Relaxed structures from a DFT study of Ru(C2H4)Cl3 adsorbed on Ru(0001)

They can include metastable forms and reference structures, such as a clean host or a free molecule. Learned potentials proposed many of the starting structures, and made any amorphous part.

A slab (C2Cl3H4Ru65), relaxed in rev-vdW-DF2 with the first 32 atoms held:
74
Lattice="10.8425 0 0 -5.4212 9.3898 0 0 0 25" pbc="T T F"
Ru 0 1.565 6
Ru 2.711 1.565 6
Ru 5.421 1.565 6
Ru 8.132 1.565 6
Ru -1.355 3.912 6
Ru 1.355 3.912 6
Ru 4.066 3.912 6
Ru 6.777 3.912 6
Ru -2.711 6.26 6
Ru 0 6.26 6
Ru 2.711 6.26 6
Ru 5.421 6.26 6
Ru -4.066 8.607 6
Ru -1.355 8.607 6
Ru 1.355 8.607 6
Ru 4.066 8.607 6
Ru 1.355 0.783 8.138
Ru 4.066 0.783 8.138
Ru 6.777 0.783 8.138
Ru 9.487 0.783 8.138
Ru 0 3.13 8.138
Ru 2.711 3.13 8.138
Ru 5.421 3.13 8.138
Ru 8.132 3.13 8.138
Ru -1.355 5.477 8.138
Ru 1.355 5.477 8.138
Ru 4.066 5.477 8.138
Ru 6.777 5.477 8.138
Ru -2.711 7.825 8.138
Ru 0 7.825 8.138
Ru 2.711 7.825 8.138
Ru 5.421 7.825 8.138
Ru 0.014 1.567 10.268
Ru 2.708 1.556 10.268
Ru 5.425 1.559 10.253
Ru 8.139 1.558 10.275
Ru -1.352 3.91 10.277
Ru 1.357 3.903 10.279
Ru 4.077 3.912 10.27
Ru 6.782 3.912 10.277
Ru -2.703 6.259 10.269
Ru 0.004 6.264 10.269
Ru 2.716 6.256 10.259
Ru 5.424 6.261 10.265
Ru -4.059 8.6 10.273
Ru -1.349 8.605 10.287
Ru 1.376 8.603 10.285
Ru 4.075 8.603 10.266
Ru 1.371 0.778 12.32
Ru 4.029 0.795 12.349
Ru 0.009 3.14 12.326
Ru 2.689 3.144 12.317
Ru 5.419 3.141 12.344
Ru 8.143 3.154 12.319
Ru -1.356 5.445 12.328
Ru 1.362 5.427 12.321
Ru 4.065 5.49 12.32
Ru 6.776 5.493 12.329
Ru -2.745 7.829 12.331
Ru 5.422 7.795 12.328
Ru 6.764 0.845 12.365
Ru 9.492 0.788 12.359
Ru -0.03 7.787 12.383
Ru 2.772 7.758 12.363
Cl 5.385 1.555 14.303
Ru 1.691 8.514 14.465
Cl 9.016 0.558 14.699
Cl -0.359 7.376 14.712
H 3.831 7.028 15.335
H 2.302 6.005 15.389
C 2.761 6.983 15.56
C 2.191 7.888 16.483
H 1.281 7.621 17.026
H 2.817 8.643 16.965

A slab (C2Cl3H4Ru65), relaxed in rev-vdW-DF2 with the first 32 atoms held:
74
Lattice="10.8425 0 0 -5.4212 9.3898 0 0 0 25" pbc="T T F"
Ru 0 1.565 6
Ru 2.711 1.565 6
Ru 5.421 1.565 6
Ru 8.132 1.565 6
Ru -1.355 3.912 6
Ru 1.355 3.912 6
Ru 4.066 3.912 6
Ru 6.777 3.912 6
Ru -2.711 6.26 6
Ru 0 6.26 6
Ru 2.711 6.26 6
Ru 5.421 6.26 6
Ru -4.066 8.607 6
Ru -1.355 8.607 6
Ru 1.355 8.607 6
Ru 4.066 8.607 6
Ru 1.355 0.783 8.138
Ru 4.066 0.783 8.138
Ru 6.777 0.783 8.138
Ru 9.487 0.783 8.138
Ru 0 3.13 8.138
Ru 2.711 3.13 8.138
Ru 5.421 3.13 8.138
Ru 8.132 3.13 8.138
Ru -1.355 5.477 8.138
Ru 1.355 5.477 8.138
Ru 4.066 5.477 8.138
Ru 6.777 5.477 8.138
Ru -2.711 7.825 8.138
Ru 0 7.825 8.138
Ru 2.711 7.825 8.138
Ru 5.421 7.825 8.138
Ru 5.423 1.534 10.229
Ru 4.053 3.926 10.247
Ru 6.799 3.912 10.227
Ru 0.007 1.565 10.264
Ru 2.715 1.558 10.272
Ru 8.144 1.566 10.274
Ru -1.354 3.922 10.276
Ru 1.36 3.915 10.271
Ru 5.431 6.248 10.293
Ru -2.713 6.255 10.269
Ru 0.007 6.263 10.286
Ru 2.719 6.26 10.271
Ru -4.059 8.612 10.271
Ru -1.346 8.608 10.291
Ru 1.362 8.611 10.302
Ru 4.07 8.606 10.28
Ru 5.428 3.163 12.209
Ru 1.314 0.805 12.323
Ru 9.511 0.774 12.324
Ru 0.006 3.131 12.318
Ru 2.684 3.09 12.341
Ru 8.154 3.124 12.35
Ru -1.317 5.479 12.326
Ru 1.317 5.499 12.331
Ru 0.009 7.81 12.337
Ru 2.692 7.841 12.333
Ru 5.434 7.857 12.35
Ru 4.07 0.815 12.355
Ru 6.795 0.803 12.351
Ru 4.037 5.48 12.41
Ru -2.708 7.804 12.351
Ru 6.767 5.537 12.452
C 6.853 6.897 14.13
H -3.069 7.55 14.334
Cl 3.756 2.228 14.442
H 5.961 7.548 14.38
Ru 5.568 4.129 14.459
Cl 7.284 2.471 14.558
Cl 3.77 5.636 14.789
C 6.872 5.673 15.024
H -2.941 5.312 15.174
H 6.391 5.857 16.01

A slab (C2Cl3H4Ru65), relaxed in rev-vdW-DF2 with the first 32 atoms held:
74
Lattice="10.8425 0 0 -5.4212 9.3898 0 0 0 25" pbc="T T F"
Ru 0 1.565 6
Ru 2.711 1.565 6
Ru 5.421 1.565 6
Ru 8.132 1.565 6
Ru -1.355 3.912 6
Ru 1.355 3.912 6
Ru 4.066 3.912 6
Ru 6.777 3.912 6
Ru -2.711 6.26 6
Ru 0 6.26 6
Ru 2.711 6.26 6
Ru 5.421 6.26 6
Ru -4.066 8.607 6
Ru -1.355 8.607 6
Ru 1.355 8.607 6
Ru 4.066 8.607 6
Ru 1.355 0.783 8.138
Ru 4.066 0.783 8.138
Ru 6.777 0.783 8.138
Ru 9.487 0.783 8.138
Ru 0 3.13 8.138
Ru 2.711 3.13 8.138
Ru 5.421 3.13 8.138
Ru 8.132 3.13 8.138
Ru -1.355 5.477 8.138
Ru 1.355 5.477 8.138
Ru 4.066 5.477 8.138
Ru 6.777 5.477 8.138
Ru -2.711 7.825 8.138
Ru 0 7.825 8.138
Ru 2.711 7.825 8.138
Ru 5.421 7.825 8.138
Ru 0.007 1.56 10.271
Ru 2.709 1.566 10.27
Ru 5.425 1.565 10.269
Ru 8.141 1.559 10.256
Ru -1.343 3.906 10.27
Ru 1.363 3.909 10.271
Ru 4.075 3.909 10.271
Ru 6.779 3.918 10.275
Ru -2.714 6.254 10.275
Ru 0.009 6.255 10.256
Ru 2.727 6.258 10.275
Ru 5.422 6.259 10.272
Ru -4.059 8.601 10.271
Ru -1.353 8.605 10.268
Ru 1.357 8.606 10.276
Ru 4.075 8.594 10.274
Ru 1.372 0.786 12.331
Ru 4.045 0.794 12.326
Ru 6.77 0.776 12.322
Ru 2.716 3.114 12.331
Ru 5.4 3.119 12.323
Ru 8.084 3.09 12.339
Ru -1.344 5.539 12.34
Ru 4.059 5.472 12.325
Ru -2.712 7.849 12.323
Ru 0.003 7.836 12.322
Ru 2.723 7.817 12.318
Ru 5.423 7.833 12.325
Ru 9.482 0.749 12.359
Ru 0.071 3.089 12.371
Ru 1.381 5.499 12.359
Ru 6.78 5.475 12.382
Cl 8.497 1.717 14.449
Ru -1.266 3.858 14.418
Cl 0.041 5.867 14.446
Cl 7.317 5.156 14.717
H 0.329 1.881 15.472
H 1.242 3.473 15.473
C 0.282 2.966 15.608
C -0.705 3.531 16.467
H -1.429 2.886 16.971
H -0.514 4.481 16.973

A slab (C2Cl3H4Ru65), relaxed in rev-vdW-DF2 with the first 32 atoms held:
74
Lattice="10.8425 0 0 -5.4212 9.3898 0 0 0 25" pbc="T T F"
Ru 0 1.565 6
Ru 2.711 1.565 6
Ru 5.421 1.565 6
Ru 8.132 1.565 6
Ru -1.355 3.912 6
Ru 1.355 3.912 6
Ru 4.066 3.912 6
Ru 6.777 3.912 6
Ru -2.711 6.26 6
Ru 0 6.26 6
Ru 2.711 6.26 6
Ru 5.421 6.26 6
Ru -4.066 8.607 6
Ru -1.355 8.607 6
Ru 1.355 8.607 6
Ru 4.066 8.607 6
Ru 1.355 0.783 8.138
Ru 4.066 0.783 8.138
Ru 6.777 0.783 8.138
Ru 9.487 0.783 8.138
Ru 0 3.13 8.138
Ru 2.711 3.13 8.138
Ru 5.421 3.13 8.138
Ru 8.132 3.13 8.138
Ru -1.355 5.477 8.138
Ru 1.355 5.477 8.138
Ru 4.066 5.477 8.138
Ru 6.777 5.477 8.138
Ru -2.711 7.825 8.138
Ru 0 7.825 8.138
Ru 2.711 7.825 8.138
Ru 5.421 7.825 8.138
Ru 8.139 1.549 10.244
Ru 0.007 1.563 10.284
Ru 2.716 1.568 10.264
Ru 5.424 1.56 10.278
Ru -1.356 3.908 10.271
Ru 1.363 3.91 10.264
Ru 4.071 3.907 10.272
Ru 6.79 3.904 10.266
Ru -2.697 6.257 10.303
Ru 0.014 6.262 10.251
Ru 2.715 6.256 10.292
Ru 5.417 6.264 10.256
Ru -4.058 8.604 10.251
Ru -1.347 8.599 10.275
Ru 1.359 8.602 10.273
Ru 4.071 8.599 10.27
Ru 1.369 0.781 12.349
Ru 4.088 0.794 12.321
Ru 6.782 0.764 12.32
Ru 9.449 0.787 12.311
Ru 0.016 3.137 12.345
Ru 2.712 3.12 12.323
Ru 5.402 3.122 12.348
Ru 1.382 5.496 12.322
Ru 4.045 5.48 12.321
Ru 6.806 5.457 12.35
Ru 0.015 7.835 12.322
Ru 5.42 7.83 12.338
Ru 2.7 7.854 12.331
Ru 8.136 3.096 12.378
Ru -1.364 5.474 12.384
Ru -2.706 7.856 12.36
Cl -4.1 8.61 14.285
Cl -0.367 4.425 14.482
Ru 8.103 4.433 14.485
Cl 5.713 4.46 14.47
H 7.16 2.019 15.406
H 8.998 2.016 15.436
C 8.076 2.578 15.617
C 8.065 3.665 16.516
H -1.861 3.96 17.033
H 7.136 3.963 17.008

A slab (C2Cl3H4Ru65), relaxed in rev-vdW-DF2 with the first 32 atoms held:
74
Lattice="10.8425 0 0 -5.4212 9.3898 0 0 0 25" pbc="T T F"
Ru 0 1.565 6
Ru 2.711 1.565 6
Ru 5.421 1.565 6
Ru 8.132 1.565 6
Ru -1.355 3.912 6
Ru 1.355 3.912 6
Ru 4.066 3.912 6
Ru 6.777 3.912 6
Ru -2.711 6.26 6
Ru 0 6.26 6
Ru 2.711 6.26 6
Ru 5.421 6.26 6
Ru -4.066 8.607 6
Ru -1.355 8.607 6
Ru 1.355 8.607 6
Ru 4.066 8.607 6
Ru 1.355 0.783 8.138
Ru 4.066 0.783 8.138
Ru 6.777 0.783 8.138
Ru 9.487 0.783 8.138
Ru 0 3.13 8.138
Ru 2.711 3.13 8.138
Ru 5.421 3.13 8.138
Ru 8.132 3.13 8.138
Ru -1.355 5.477 8.138
Ru 1.355 5.477 8.138
Ru 4.066 5.477 8.138
Ru 6.777 5.477 8.138
Ru -2.711 7.825 8.138
Ru 0 7.825 8.138
Ru 2.711 7.825 8.138
Ru 5.421 7.825 8.138
Ru 6.779 3.885 10.247
Ru -2.675 6.268 10.233
Ru 2.717 6.251 10.239
Ru 5.406 6.269 10.247
Ru 0.004 1.559 10.269
Ru 2.721 1.563 10.267
Ru 5.428 1.563 10.278
Ru 8.135 1.558 10.272
Ru -1.347 3.91 10.268
Ru 1.361 3.915 10.285
Ru 4.083 3.915 10.284
Ru 0.004 6.254 10.291
Ru -4.058 8.609 10.267
Ru -1.354 8.601 10.302
Ru 1.362 8.608 10.285
Ru 4.065 8.606 10.284
Ru 6.752 5.463 12.211
Ru 6.785 0.74 12.33
Ru 1.367 0.824 12.323
Ru 4.072 0.762 12.33
Ru 9.494 0.798 12.323
Ru 0.028 3.097 12.327
Ru 2.681 3.099 12.322
Ru 8.173 3.124 12.341
Ru -2.727 7.825 12.348
Ru 0.001 7.844 12.332
Ru 5.456 7.878 12.342
Ru 5.42 3.127 12.414
Ru -1.366 5.457 12.355
Ru 1.382 5.466 12.36
Ru 2.714 7.825 12.357
Ru 4.074 5.465 12.454
C 2.857 6.2 14.07
H 1.807 5.783 14.292
H 2.757 7.331 14.274
Cl -2.499 4.452 14.439
Ru 5.8 5.088 14.469
Cl 6.462 7.41 14.535
Cl 5.288 2.819 14.8
C 3.837 5.61 15.07
H 3.417 4.692 15.505
H 4.091 6.335 15.867
